Relaxed point defects in Ca2As2O5 (Pnma)

Each is one defect in a periodic cell, named by the atoms that it adds and removes. Nearby atoms may have rearranged, and its site needn't be the most stable one. Unless it was free, the lattice is the bulk crystal's, which may come from another functional.

N in place of one O atom (As16Ca16NO39, charge +1), loosely relaxed in r2SCAN:
72
Lattice="0 5.6868 -7.0871 0 -5.6868 -7.0871 -13.1652 0 0" pbc="T T T"
O -1.193 0.05 -13.376
O -5.551 -0.063 -13.138
As -10.852 -1.589 -11.558
O -12.025 -0.283 -11.565
O -8.357 0.299 -11.643
Ca -0.986 -1.483 -11.542
O -3.636 -1.408 -11.527
Ca -5.902 1.515 -11.503
As -9.207 1.708 -11.183
O -5.511 -0.061 -9.884
As -4.279 -1.328 -9.791
As -2.292 1.39 -9.795
O -1.068 2.674 -9.825
O -5.391 3.016 -9.802
O -1.105 -2.981 -9.698
O -5.411 -2.668 -9.747
Ca -7.526 -1.38 -9.727
O -1.156 0.062 -9.697
Ca -12.202 1.302 -9.747
O -9.642 1.348 -9.515
O -2.985 1.491 -8.06
O -2.946 -4.203 -7.972
O -7.748 -2.898 -7.993
As -10.728 -1.466 -8.027
Ca -0.793 -1.491 -7.957
O -11.936 -0.192 -7.992
O -7.677 0.176 -7.973
Ca -5.575 1.477 -7.99
O -7.74 2.782 -8.008
As -10.78 4.137 -7.98
Ca -0.832 4.195 -8.023
As -8.91 -4.217 -7.931
Ca -5.609 -4.207 -7.941
O -11.864 -2.801 -7.914
O -11.964 2.841 -7.942
As -8.854 1.454 -7.809
Ca -12.245 -4.414 -6.253
O -9.991 -1.23 -6.33
O -1.276 0.092 -6.296
As -2.42 1.434 -6.293
O -1.214 2.702 -6.274
As -2.317 -4.295 -6.223
O -1.085 -3.022 -6.178
As -4.262 -1.414 -6.184
Ca -7.503 -1.331 -6.187
O -5.377 -0.065 -6.173
Ca -12.36 1.276 -6.231
O -5.458 3.01 -6.171
O -10.199 4.162 -6.225
Ca -7.646 4.318 -6.184
As -4.333 4.354 -6.164
O -5.488 -2.676 -6.101
N -10.779 -3.31 -4.622
As -10.519 -1.414 -4.572
O -12.112 -0.695 -4.613
Ca -1.172 -1.398 -4.465
O -12.008 2.766 -4.512
O -3.607 -1.384 -4.441
O -7.698 0.202 -4.359
Ca -5.688 1.494 -4.416
O -7.821 2.803 -4.36
As -8.942 1.444 -4.341
O -7.955 -2.822 -4.246
As -4.182 -1.397 -2.672
O -5.308 -0.05 -2.65
Ca -12.184 1.326 -2.656
Ca -7.371 -1.283 -2.594
O -1.162 0.103 -2.629
O -9.555 1.422 -2.588
As -2.315 1.437 -2.633
O -11.931 -0.219 -0.903
O -7.728 0.176 -0.881

N in place of one O atom (As16Ca16NO39, charge +3), loosely relaxed in r2SCAN:
72
Lattice="0 5.6868 -7.0871 0 -5.6868 -7.0871 -13.1652 0 0" pbc="T T T"
O -1.199 0.045 -13.263
O -5.524 -0.115 -13.203
As -10.483 -1.625 -11.569
O -3.682 -1.472 -11.541
Ca -1.299 -1.499 -11.495
O -8.111 0.226 -11.509
Ca -5.753 1.455 -11.528
O -11.703 1.576 -11.456
As -9.03 1.624 -11.196
O -5.518 -2.734 -9.857
As -4.331 -1.436 -9.795
O -5.48 -0.112 -9.85
O -5.385 2.96 -9.805
O -1.12 -2.995 -9.7
Ca -7.509 -1.393 -9.739
O -1.143 0.057 -9.707
As -2.325 1.378 -9.744
O -1.144 2.687 -9.695
O -9.666 1.474 -9.575
Ca -12.339 1.399 -9.406
O -7.806 -2.924 -8.06
Ca -5.628 -4.254 -7.987
O -2.95 -4.322 -7.973
O -11.869 -2.746 -8.001
As -10.722 -1.42 -8.035
O -7.725 0.183 -8.033
Ca -5.6 1.443 -7.996
O -2.996 1.407 -8.011
O -7.743 2.805 -8.05
As -10.817 4.183 -7.968
As -8.929 -4.266 -7.934
Ca -0.83 -1.468 -7.944
Ca -0.906 4.22 -7.948
O -11.929 -0.172 -7.839
As -8.863 1.491 -7.85
O -11.987 2.905 -7.727
Ca -12.379 -4.323 -6.44
Ca -7.459 -1.351 -6.263
O -9.925 -1.28 -6.337
As -2.367 -4.31 -6.212
O -1.172 -3.013 -6.235
O -5.473 -2.737 -6.166
As -4.242 -1.483 -6.23
O -5.373 -0.139 -6.239
O -1.279 0.074 -6.231
As -2.437 1.39 -6.244
O -1.244 2.679 -6.183
As -4.388 4.24 -6.185
Ca -7.604 4.331 -6.247
O -10.163 4.409 -6.229
Ca -12.386 1.277 -6.101
O -5.586 2.953 -6.087
N -10.602 -3.483 -4.954
O -12.101 -0.802 -4.653
As -10.503 -1.436 -4.629
O -3.621 -1.422 -4.467
O -11.665 2.796 -4.474
Ca -1.174 -1.471 -4.432
Ca -5.373 1.328 -4.44
O -8.825 3.087 -4.358
O -7.896 -2.815 -4.345
O -7.614 0.506 -4.345
As -9.18 1.241 -4.321
As -4.159 -1.473 -2.68
Ca -7.334 -1.276 -2.647
O -5.279 -0.123 -2.639
O -1.148 0.088 -2.642
O -9.668 1.226 -2.579
Ca -12.21 1.359 -2.646
As -2.317 1.396 -2.628
O -11.988 -0.21 -0.943
O -7.718 0.154 -0.902

N in place of one O atom (As16Ca16NO39, atomic moments summing to 0.7 μB), loosely relaxed in r2SCAN:
72
Lattice="0 5.6868 -7.0871 0 -5.6868 -7.0871 -13.1652 0 0" pbc="T T T"
O -1.224 0.103 -13.339
O -5.431 -0.117 -13.238
O -12.02 -0.134 -11.571
As -10.84 -1.428 -11.548
O -3.578 -1.426 -11.538
Ca -0.981 -1.426 -11.52
O -7.795 0.11 -11.466
As -8.988 1.405 -11.474
Ca -5.76 1.419 -11.507
O -5.351 -2.732 -9.786
As -4.177 -1.424 -9.779
O -5.353 -0.118 -9.791
O -5.352 2.957 -9.79
O -1.139 -2.957 -9.684
Ca -7.407 -1.42 -9.744
O -1.157 0.109 -9.69
Ca -12.211 1.402 -9.738
O -9.582 1.399 -9.716
As -2.347 1.401 -9.725
O -1.199 2.724 -9.681
As -8.902 -4.262 -7.979
Ca -5.603 -4.265 -7.974
O -2.995 -4.262 -7.989
O -7.731 -2.955 -8.016
As -10.752 -1.399 -7.97
Ca -0.828 -1.423 -7.959
O -7.723 0.118 -8.017
As -8.9 1.421 -7.982
Ca -5.604 1.418 -7.975
O -3.022 1.389 -7.982
O -7.728 2.728 -8.023
As -10.763 4.247 -7.97
Ca -0.835 4.261 -7.976
O -11.904 -2.72 -7.908
O -11.945 -0.117 -7.927
O -11.949 2.954 -7.94
O -1.243 2.73 -6.255
Ca -12.322 -4.32 -6.233
As -2.388 -4.268 -6.232
O -1.21 -2.963 -6.241
Ca -7.558 -1.415 -6.19
As -4.262 -1.425 -6.184
O -10.103 -1.319 -6.224
O -1.222 0.112 -6.238
As -2.408 1.413 -6.229
Ca -12.349 1.452 -6.228
O -10.168 4.26 -6.208
Ca -7.558 4.264 -6.195
As -4.258 4.263 -6.191
O -5.433 -2.732 -6.143
O -5.437 -0.12 -6.145
O -5.43 2.956 -6.149
As -10.918 -1.416 -4.553
N -12.015 -2.745 -4.484
O -11.96 -0.01 -4.496
O -12.02 2.96 -4.49
O -7.835 -2.952 -4.376
O -3.577 -1.421 -4.447
Ca -1.004 -1.414 -4.416
O -7.82 0.11 -4.368
As -8.981 1.43 -4.389
Ca -5.754 1.421 -4.422
O -7.797 2.731 -4.38
Ca -7.403 -1.423 -2.655
As -4.18 -1.419 -2.688
O -5.355 -0.113 -2.702
Ca -12.172 1.441 -2.654
O -1.141 0.12 -2.607
O -9.585 1.434 -2.629
As -2.315 1.426 -2.641
O -11.928 -0.126 -0.88
O -7.732 0.116 -0.932

N in place of one O atom (As16Ca16NO39, charge +2, atomic moments summing to 0.8 μB), loosely relaxed in r2SCAN:
72
Lattice="0 5.6868 -7.0871 0 -5.6868 -7.0871 -13.1652 0 0" pbc="T T T"
O -1.2 0.056 -13.369
O -5.546 -0.069 -13.144
As -10.834 -1.567 -11.562
O -12.011 -0.262 -11.565
O -8.359 0.277 -11.621
Ca -1.007 -1.468 -11.537
O -3.635 -1.409 -11.529
Ca -5.822 1.514 -11.505
As -9.163 1.694 -11.153
O -5.5 -0.067 -9.881
O -5.428 -2.674 -9.767
As -4.279 -1.344 -9.796
As -2.294 1.395 -9.79
O -1.069 2.678 -9.828
O -5.361 3.007 -9.789
O -1.094 -2.969 -9.691
Ca -7.505 -1.388 -9.743
O -1.153 0.07 -9.69
Ca -12.22 1.312 -9.737
O -9.654 1.384 -9.499
As -10.741 -1.451 -8.058
O -2.98 1.494 -8.056
O -2.939 -4.208 -7.981
O -7.771 -2.908 -8.008
O -11.934 -0.185 -7.977
O -7.683 0.163 -7.986
Ca -5.552 1.469 -7.987
O -7.732 2.773 -7.993
As -10.786 4.154 -7.983
Ca -0.852 4.205 -8.025
As -8.901 -4.241 -7.929
Ca -5.576 -4.217 -7.949
O -11.844 -2.792 -7.903
Ca -0.83 -1.474 -7.947
O -11.967 2.858 -7.947
As -8.839 1.449 -7.797
O -9.931 -1.252 -6.375
Ca -12.279 -4.432 -6.256
O -1.28 0.105 -6.282
As -2.429 1.445 -6.284
O -1.223 2.716 -6.266
As -2.323 -4.288 -6.227
O -1.086 -3.018 -6.181
Ca -7.45 -1.351 -6.208
As -4.246 -1.412 -6.192
O -5.375 -0.073 -6.178
Ca -12.398 1.327 -6.242
O -5.472 3.005 -6.155
O -10.196 4.177 -6.227
Ca -7.633 4.31 -6.18
As -4.334 4.34 -6.167
O -5.464 -2.685 -6.125
As -10.56 -1.452 -4.7
O -12.112 -0.719 -4.696
N -10.744 -3.306 -4.618
Ca -1.203 -1.399 -4.463
O -11.972 2.773 -4.51
O -3.607 -1.391 -4.446
Ca -5.665 1.47 -4.418
O -7.878 2.758 -4.37
O -7.704 0.151 -4.342
As -8.945 1.375 -4.305
O -7.941 -2.819 -4.244
As -4.156 -1.4 -2.67
Ca -7.31 -1.315 -2.568
O -5.288 -0.058 -2.648
O -1.146 0.115 -2.645
Ca -12.206 1.364 -2.635
O -9.587 1.385 -2.583
As -2.304 1.447 -2.64
O -11.938 -0.205 -0.906
O -7.718 0.166 -0.882

N in place of one O atom (As32Ca32NO79, charge -1), relaxed in r2SCAN:
144
Lattice="0 11.3736 7.0871 0 11.3736 -7.0871 -13.1652 0 7.0871" pbc="T T T"
O -1.225 11.488 -6.253
Ca -0.971 9.955 -4.436
As -4.182 9.947 -2.698
O -5.353 11.257 -2.71
O -1.154 5.801 -2.61
As -2.327 7.107 -2.648
O -1.156 8.415 -2.611
O -1.151 11.484 -2.611
As -2.312 12.796 -2.65
O -1.151 14.108 -2.611
O -1.155 17.176 -2.61
Ca -0.831 4.263 -0.884
Ca -5.618 7.101 -0.895
O -3.006 7.108 -0.91
O -7.734 8.419 -0.934
Ca -0.834 9.955 -0.883
O -7.734 11.49 -0.938
As -8.91 12.797 -0.889
Ca -5.608 12.796 -0.897
O -3.002 12.797 -0.911
O -7.733 14.102 -0.938
Ca -0.834 15.637 -0.882
O -3.006 18.483 -0.91
As -2.398 1.423 0.841
O -1.224 2.731 0.834
O -1.223 5.8 0.836
As -2.397 7.108 0.845
O -1.223 8.415 0.838
O -1.23 11.487 0.844
As -2.403 12.796 0.848
O -1.229 14.104 0.844
O -1.224 17.177 0.84
As -2.397 18.485 0.845
O -1.223 19.792 0.835
As -4.254 4.27 0.9
O -5.43 5.574 0.934
O -5.43 8.641 0.929
O -10.167 9.937 0.905
As -4.25 9.941 0.886
Ca -7.561 9.975 0.905
O -5.407 11.258 0.91
Ca -12.313 12.796 0.891
O -5.406 14.333 0.91
Ca -7.561 15.617 0.904
As -4.249 15.649 0.889
O -5.43 16.95 0.93
O -3.567 4.278 2.638
O -12.013 8.638 2.614
O -3.568 9.94 2.624
As -10.846 9.958 2.648
O -12.04 11.242 2.595
Ca -5.788 12.795 2.646
O -12.038 14.352 2.595
As -10.844 15.636 2.647
O -3.569 15.65 2.627
O -3.568 21.312 2.636
Ca -5.762 1.421 2.66
O -7.813 2.729 2.707
Ca -0.97 4.264 2.652
O -7.811 5.796 2.702
As -8.983 7.107 2.696
Ca -5.763 7.114 2.659
O -7.812 8.414 2.705
Ca -0.977 9.953 2.65
O -7.768 11.475 2.681
O -7.768 14.116 2.68
Ca -0.976 15.638 2.651
O -7.813 17.178 2.705
As -8.983 18.487 2.697
Ca -5.762 18.477 2.66
O -7.809 19.796 2.704
As -8.997 12.796 2.759
O -5.355 2.959 4.376
Ca -7.418 4.264 4.424
As -4.182 4.268 4.389
O -5.357 5.576 4.38
Ca -12.189 7.113 4.436
As -2.326 7.11 4.439
O -5.36 8.647 4.379
Ca -7.433 9.997 4.424
As -4.182 9.951 4.383
O -5.336 11.267 4.372
Ca -12.112 12.796 4.439
As -2.322 12.795 4.439
O -5.339 14.323 4.372
Ca -7.435 15.594 4.424
As -4.184 15.638 4.385
O -5.36 16.944 4.38
Ca -12.188 18.479 4.436
O -5.358 20.014 4.381
Ca -7.417 21.328 4.426
O -9.589 1.423 4.454
O -9.593 7.102 4.453
O -1.154 8.416 4.476
O -1.147 11.488 4.476
N -9.629 12.797 4.459
O -1.147 14.102 4.476
O -9.592 18.49 4.454
O -7.736 8.414 6.149
As -8.917 12.796 6.131
O -7.736 17.177 6.149
O -11.94 2.958 6.248
As -10.766 4.267 6.241
O -11.945 5.574 6.243
O -7.734 5.799 6.152
As -8.905 7.107 6.191
Ca -5.618 7.116 6.191
O -11.94 8.638 6.246
As -10.771 9.959 6.245
Ca -0.831 9.955 6.202
O -7.685 11.478 6.17
Ca -5.646 12.795 6.195
O -3.001 12.796 6.173
O -7.685 14.113 6.17
As -10.772 15.631 6.245
O -11.94 16.953 6.246
As -8.905 18.484 6.191
O -11.945 20.017 6.244
As -10.767 21.323 6.241
O -11.967 11.244 6.271
O -11.968 14.347 6.272
O -10.166 4.282 7.991
Ca -12.327 7.109 7.969
O -5.43 8.644 8.02
O -10.168 9.937 8.007
As -4.255 9.948 7.986
Ca -7.563 9.977 7.963
O -5.412 11.26 8.038
Ca -12.32 12.796 7.969
O -5.412 14.331 8.039
Ca -7.563 15.613 7.963
O -10.168 15.654 8.007
Ca -12.327 18.483 7.97
O -12.011 5.582 9.7
O -12.022 8.645 9.702
As -10.845 9.95 9.738
O -12.017 11.259 9.701
O -12.016 14.334 9.702
As -10.844 15.643 9.738
O -12.021 16.948 9.702
O -7.813 11.487 9.795
As -8.99 12.795 9.777
Ca -12.181 12.796 11.524
O -11.94 11.26 13.334
